Relaxed structures from a DFT study of these cases, among others:
- gaseous InCl3
- the reaction InCl3* → In vacancy + InCl3(g) at a top In atom (originally bonded to 6 F) on InF3(01-12)
- the reaction InCl2* + F* + HCl(g) → InCl3* + HF(g) at a top In atom (originally bonded to 6 F) on InF3(01-12)
- the reaction InCl2* + F* + SiCl4(g) → InCl3* + SiFCl3(g) at a top In atom (originally bonded to 6 F) on InF3(01-12)
- a top In atom (originally bonded to 6 F) carrying 3 Cl (the surface has 3 F fewer) on InF3(01-12)
- a top In atom (originally bonded to 6 F) carrying 2 Cl (the surface has 2 F fewer) on InF3(01-12)
- the reaction In* + 3 F* + 3 SiCl4(g) → In vacancy + InCl3(g) + 3 SiFCl3(g) at a top In atom (originally bonded to 6 F) on InF3(01-12)
- the reaction In* + 3 F* + 3 HCl(g) → In vacancy + InCl3(g) + 3 HF(g) at a top In atom (originally bonded to 6 F) on InF3(01-12)

They can include metastable forms and reference structures, such as a clean host or a free molecule. Learned potentials proposed many of the starting structures, and made any amorphous part.

A slab (Cl3F69In24), relaxed in r2SCAN+rVV10 with the first 24 atoms held:
96
Lattice="11.4597 0 0 5.7299 10.2496 0 0 0 30" pbc="T T F"
F 4.925 1.24 6.003
F 10.655 1.24 6.003
F 7.801 6.435 6
F 13.531 6.436 6
F 10.554 8.828 6.565
F 16.284 8.828 6.565
F 7.689 9.105 6.56
F 13.419 9.105 6.56
F 5.389 3.709 6.727
F 11.118 3.709 6.727
F 2.524 3.971 6.723
F 8.254 3.971 6.723
In 0.406 0.037 7.272
In 6.136 0.037 7.272
F 1.966 1.437 7.312
F 7.696 1.437 7.312
In 3.796 2.465 7.317
In 9.526 2.465 7.317
In 6.662 5.218 7.319
In 12.392 5.218 7.319
F 4.825 6.239 7.313
F 10.555 6.239 7.314
In 9 7.645 7.278
In 14.73 7.645 7.277
F 4.718 0.981 8.479
F 10.467 1.004 8.485
F 7.556 6.721 8.463
F 13.288 6.717 8.462
F 9.616 8.386 9.123
F 15.351 8.381 9.122
F 12.493 9.562 9.114
F 3.712 3.321 9.207
F 9.46 3.338 9.202
F 6.616 4.297 9.178
F 12.342 4.294 9.181
F 6.773 9.625 9.155
F 5.835 6.774 10.503
F 11.564 6.755 10.497
F 8.741 0.871 10.599
F 8.789 5.92 10.608
F 14.515 5.906 10.601
F 3.007 0.861 10.673
F 5.948 1.76 10.689
F 11.689 1.75 10.769
In 4.092 2.564 11.123
In 9.82 2.562 11.114
In 6.936 5.113 11.075
In 12.67 5.102 11.082
In 15.512 7.649 11.081
In 9.797 7.655 11.076
In 12.667 10.234 11.078
In 6.943 10.231 11.169
F 13.653 8.46 11.484
F 5.095 4.306 11.573
F 10.833 4.295 11.605
F 7.966 8.484 11.569
F 16.598 9.339 11.584
F 10.869 9.352 11.587
F 2.307 3.446 11.673
F 8.047 3.465 11.652
F 7.134 0.667 13.027
F 7.217 5.949 12.963
F 12.949 5.884 12.996
F 4.364 6.854 12.983
F 10.161 6.912 12.988
F 4.278 1.809 13.076
F 9.965 1.851 13.088
F 1.359 0.581 13.205
F 6.407 3.498 13.686
F 14.931 9.252 13.71
F 12.09 3.371 13.764
F 9.204 9.272 13.927
F 3.511 4.174 14.482
F 6.243 8.581 14.683
F 12.055 8.662 14.741
F 9.133 4.128 14.812
In 13.035 4.913 14.831
In 7.228 5.045 14.829
In 4.943 2.637 14.865
In 10.536 2.611 14.941
In 4.322 7.719 14.866
In 10.204 7.696 14.901
In 13.465 10.189 14.875
In 7.671 10.074 15.062
F 11.41 6.134 15.429
F 8.458 6.585 15.36
F 6.057 0.995 15.534
F 8.765 1.604 15.536
F 5.581 6.198 15.486
F 14.21 6.477 15.515
Cl 3.039 1.859 16.179
F 6.202 3.767 16.16
F 11.864 3.756 16.185
F 14.665 8.991 16.164
Cl 11.434 0.719 16.309
Cl 9.157 8.907 16.835

A slab (Cl3F69In24), relaxed in r2SCAN+rVV10 with the first 24 atoms held:
96
Lattice="11.4597 0 0 5.7299 10.2496 0 0 0 30" pbc="T T F"
F 4.925 1.24 6.003
F 10.655 1.24 6.003
F 7.801 6.435 6
F 13.531 6.436 6
F 10.554 8.828 6.565
F 16.284 8.828 6.565
F 7.689 9.105 6.56
F 13.419 9.105 6.56
F 5.389 3.709 6.727
F 11.118 3.709 6.727
F 2.524 3.971 6.723
F 8.254 3.971 6.723
In 0.406 0.037 7.272
In 6.136 0.037 7.272
F 1.966 1.437 7.312
F 7.696 1.437 7.312
In 3.796 2.465 7.317
In 9.526 2.465 7.317
In 6.662 5.218 7.319
In 12.392 5.218 7.319
F 4.825 6.239 7.313
F 10.555 6.239 7.314
In 9 7.645 7.278
In 14.73 7.645 7.277
F 4.715 0.979 8.476
F 10.461 0.99 8.482
F 7.554 6.724 8.459
F 13.273 6.734 8.457
F 9.608 8.373 9.139
F 15.358 8.367 9.129
F 6.781 9.582 9.13
F 12.487 9.573 9.124
F 3.725 3.326 9.212
F 9.418 3.333 9.19
F 6.587 4.337 9.202
F 12.401 4.302 9.178
F 5.862 6.815 10.549
F 11.591 6.811 10.524
F 2.987 0.906 10.616
F 8.734 0.878 10.609
F 14.54 5.916 10.587
F 8.755 5.969 10.642
F 5.947 1.771 10.688
F 11.66 1.765 10.702
In 4.093 2.582 11.133
In 9.8 2.582 11.11
In 6.921 5.13 11.114
In 12.681 5.135 11.078
In 9.805 7.67 11.107
In 15.514 7.66 11.101
In 6.935 10.244 11.096
In 12.659 10.246 11.09
F 10.799 4.356 11.409
F 13.662 8.478 11.5
F 8.018 3.466 11.646
F 5.086 4.318 11.628
F 7.993 8.551 11.614
F 10.848 9.386 11.604
F 16.599 9.368 11.56
F 2.309 3.481 11.718
F 4.338 1.776 13.05
F 7.271 5.848 13.043
F 13.078 5.946 12.969
F 4.472 6.867 12.989
F 10.211 6.915 13.019
F 7.149 0.602 13.063
F 9.882 1.926 13.095
Cl 1.292 1.046 13.432
F 11.703 3.8 13.685
F 15.004 9.207 13.724
F 6.403 3.403 13.754
F 9.133 9.177 14.1
F 3.386 3.904 14.688
In 13.041 4.954 14.8
F 12.064 8.599 14.764
In 4.93 2.483 14.917
In 7.262 4.915 14.908
In 4.423 7.695 14.897
In 13.512 10.097 14.891
In 10.647 2.513 14.961
In 10.213 7.623 14.968
F 6.287 8.634 14.967
F 9.127 3.965 15.094
F 8.489 6.495 15.423
F 5.639 6.128 15.481
F 14.3 6.438 15.467
In 7.797 10.051 15.453
F 6.161 0.941 15.606
F 8.973 1.394 15.564
F 11.443 6.103 15.564
F 3.389 1.421 15.804
F 12.118 3.601 16.108
F 6.115 3.675 16.213
F 14.716 8.915 16.187
Cl 11.658 0.829 16.688
Cl 9.309 8.82 17.032

A slab (Cl3F69In24), relaxed in r2SCAN+rVV10 with the first 24 atoms held:
96
Lattice="11.4597 0 0 5.7299 10.2496 0 0 0 30" pbc="T T F"
F 4.925 1.24 6.003
F 10.655 1.24 6.003
F 7.801 6.435 6
F 13.531 6.436 6
F 10.554 8.828 6.565
F 16.284 8.828 6.565
F 7.689 9.105 6.56
F 13.419 9.105 6.56
F 5.389 3.709 6.727
F 11.118 3.709 6.727
F 2.524 3.971 6.723
F 8.254 3.971 6.723
In 0.406 0.037 7.272
In 6.136 0.037 7.272
F 1.966 1.437 7.312
F 7.696 1.437 7.312
In 3.796 2.465 7.317
In 9.526 2.465 7.317
In 6.662 5.218 7.319
In 12.392 5.218 7.319
F 4.825 6.239 7.313
F 10.555 6.239 7.314
In 9 7.645 7.278
In 14.73 7.645 7.277
F 4.72 0.98 8.479
F 10.484 1.021 8.492
F 7.541 6.733 8.459
F 13.288 6.718 8.46
F 9.627 8.382 9.12
F 15.335 8.38 9.129
F 6.78 9.621 9.147
F 12.484 9.553 9.119
F 3.715 3.309 9.216
F 9.463 3.364 9.183
F 6.61 4.301 9.177
F 12.346 4.306 9.188
F 8.714 0.891 10.529
F 5.824 6.782 10.532
F 11.593 6.782 10.521
F 8.8 5.925 10.578
F 14.505 5.92 10.619
F 3.012 0.865 10.701
F 5.939 1.768 10.703
F 11.701 1.753 10.78
In 4.094 2.574 11.147
In 9.817 2.557 11.077
In 6.948 5.123 11.066
In 12.663 5.103 11.099
In 9.806 7.656 11.075
In 15.501 7.66 11.095
In 12.662 10.244 11.078
In 6.946 10.222 11.159
F 7.96 8.464 11.533
F 8.048 3.468 11.627
F 5.101 4.319 11.58
F 10.814 4.303 11.574
F 13.677 8.512 11.57
F 10.864 9.364 11.596
F 16.581 9.36 11.556
F 2.308 3.45 11.675
F 7.27 5.963 12.942
F 7.216 0.707 13.007
F 9.921 1.836 13.032
F 12.963 5.887 13.014
F 10.152 6.912 12.988
F 4.282 6.952 13.038
F 4.266 1.806 13.114
F 1.327 0.428 13.218
F 12.073 3.385 13.692
F 6.418 3.491 13.676
F 15.11 9.34 13.872
F 9.096 9.229 13.959
F 3.447 4.1 14.443
F 12.074 8.677 14.512
F 9.126 4.079 14.777
In 12.994 4.87 14.83
In 7.271 5.039 14.803
In 10.544 2.577 14.869
In 4.951 2.68 14.883
In 10.242 7.714 14.895
In 13.464 10.201 14.862
In 15.65 7.655 14.997
F 5.456 5.992 15.193
In 7.73 10.209 15.151
F 11.424 6.133 15.422
F 8.49 6.58 15.38
F 6.073 1.027 15.502
F 11.72 1.057 15.572
F 8.93 1.479 15.618
F 14.194 6.331 15.665
F 11.817 3.708 16.157
F 6.259 3.756 16.166
Cl 6.212 8.536 16.185
F 14.371 8.882 16.213
Cl 3.069 1.896 16.309
Cl 9.553 8.988 16.851

A slab (Cl3F69In24), relaxed in r2SCAN+rVV10 with the first 24 atoms held:
96
Lattice="11.4597 0 0 5.7299 10.2496 0 0 0 30" pbc="T T F"
F 4.925 1.24 6.003
F 10.655 1.24 6.003
F 7.801 6.435 6
F 13.531 6.436 6
F 10.554 8.828 6.565
F 16.284 8.828 6.565
F 7.689 9.105 6.56
F 13.419 9.105 6.56
F 5.389 3.709 6.727
F 11.118 3.709 6.727
F 2.524 3.971 6.723
F 8.254 3.971 6.723
In 0.406 0.037 7.272
In 6.136 0.037 7.272
F 1.966 1.437 7.312
F 7.696 1.437 7.312
In 3.796 2.465 7.317
In 9.526 2.465 7.317
In 6.662 5.218 7.319
In 12.392 5.218 7.319
F 4.825 6.239 7.313
F 10.555 6.239 7.314
In 9 7.645 7.278
In 14.73 7.645 7.277
F 4.73 0.993 8.482
F 10.461 0.996 8.483
F 7.546 6.728 8.462
F 13.275 6.729 8.457
F 9.628 8.372 9.122
F 15.377 8.351 9.125
F 6.778 9.617 9.146
F 12.507 9.574 9.111
F 3.715 3.337 9.2
F 9.458 3.331 9.208
F 6.617 4.309 9.186
F 12.345 4.298 9.185
F 11.57 6.747 10.52
F 3.011 0.879 10.601
F 8.75 0.868 10.611
F 8.791 5.916 10.609
F 14.518 5.907 10.582
F 5.869 6.79 10.601
F 5.959 1.767 10.694
F 11.697 1.768 10.737
In 1.222 0.002 11.145
In 4.094 2.562 11.108
In 9.831 2.557 11.121
In 6.952 5.09 11.096
In 12.682 5.097 11.088
In 9.805 7.649 11.08
In 15.515 7.648 11.097
In 12.674 10.24 11.08
F 13.643 8.45 11.446
F 16.584 9.374 11.542
F 5.098 4.303 11.57
F 10.841 4.29 11.615
F 7.995 8.521 11.557
F 10.876 9.353 11.554
F 8.049 3.432 11.667
F 2.324 3.456 11.695
F 7.11 0.657 13.046
F 7.307 5.864 12.998
F 12.93 5.862 13.022
F 4.216 6.75 12.983
F 10.108 6.918 13.013
F 1.546 0.792 13.088
F 4.283 1.846 13.072
F 9.975 1.817 13.095
F 6.366 3.523 13.719
F 14.817 9.154 13.692
F 12.063 3.357 13.784
F 9.413 9.375 13.879
Cl 6.459 8.425 14.218
F 3.414 4.081 14.736
F 9.083 4.047 14.849
F 12.063 8.609 14.813
In 2.169 0.06 14.949
In 4.928 2.62 14.892
In 12.95 4.909 14.865
In 7.215 5.032 14.895
In 15.661 7.622 14.875
In 10.161 7.709 14.924
In 13.434 10.159 14.89
In 10.525 2.573 14.96
F 11.326 6.114 15.44
F 5.473 6.081 15.507
F 8.494 6.509 15.512
F 6.046 0.99 15.563
F 8.828 1.496 15.588
F 14.103 6.457 15.597
F 3.267 1.657 15.673
F 6.193 3.707 16.205
F 11.819 3.749 16.219
F 14.684 8.979 16.172
Cl 11.68 0.8 16.291
Cl 9.214 9.06 16.793
